Relaxed point defects in ZnCd3Te4 (R3m)

Each is one defect in a periodic cell, named by the atoms that it adds and removes. Nearby atoms may have rearranged, and its site needn't be the most stable one. Unless it was free, the lattice is the bulk crystal's, which may come from another functional.

One Te vacancy (Cd24Te31Zn8), relaxed in r2SCAN+rVV10:
63
Lattice="2.2613 -11.7501 0 -9.0453 -15.6668 0 4.5226 -28.7225 -14.8761" pbc="T T T"
Zn -2.301 -48.334 -14.706
Zn 0.003 -44.345 -14.711
Zn -2.215 -40.485 -14.709
Zn 2.278 -40.436 -14.722
Zn -0.01 -36.55 -14.748
Zn 4.495 -36.591 -14.717
Zn 2.281 -32.671 -14.71
Te -2.456 -48.12 -12.094
Te -0.257 -44.312 -12.098
Te -2.307 -40.63 -12.086
Te 2.517 -40.449 -12.107
Te 4.63 -36.785 -12.101
Te 0.027 -36.57 -12.115
Te 2.368 -32.515 -12.087
Cd -2.974 -43.428 -11.278
Cd 4.463 -30.541 -11.278
Cd 2.996 -27.838 -11.29
Cd 0.076 -39.28 -11.201
Cd -4.536 -39.074 -11.221
Cd 2.395 -35.254 -11.2
Cd -2.288 -35.233 -11.206
Cd -0.091 -31.363 -11.218
Te -4.563 -31.346 -8.465
Te 2.302 -27.44 -8.483
Te 2.245 -19.528 -8.463
Te -4.514 -39.176 -8.379
Te -2.289 -35.235 -8.366
Te 0.011 -31.337 -8.378
Te -2.261 -27.436 -8.376
Te 0.003 -23.492 -8.375
Cd -2.281 -30.07 -7.397
Cd -4.522 -26.101 -7.366
Cd 0.041 -26.137 -7.436
Cd -2.279 -22.196 -7.353
Cd 2.28 -22.151 -7.428
Cd 2.255 -14.397 -7.351
Cd -4.568 -33.916 -7.345
Cd 0.017 -18.249 -7.339
Te -2.255 -30.054 -4.552
Te 0.003 -26.127 -4.588
Te 2.26 -22.17 -4.584
Te -4.527 -33.931 -4.52
Te -4.5 -26.11 -4.535
Te -2.271 -22.19 -4.524
Te -0.023 -18.268 -4.519
Te 2.259 -14.373 -4.53
Cd -0.015 -13.043 -3.573
Cd -4.506 -28.736 -3.548
Cd -6.776 -24.804 -3.544
Cd -2.229 -24.804 -3.506
Cd -4.527 -20.896 -3.452
Cd 0.002 -20.888 -3.512
Cd -2.282 -16.962 -3.474
Cd 2.245 -16.986 -3.48
Te -6.77 -24.808 -0.689
Te -6.768 -16.986 -0.694
Te -0.002 -13.069 -0.712
Te -4.484 -13.036 -0.668
Te -2.275 -9.132 -0.683
Te -4.547 -20.894 -0.619
Te -2.277 -16.951 -0.635
Te -0.009 -5.265 -0.649
Zn -6.776 -27.43 -0.474
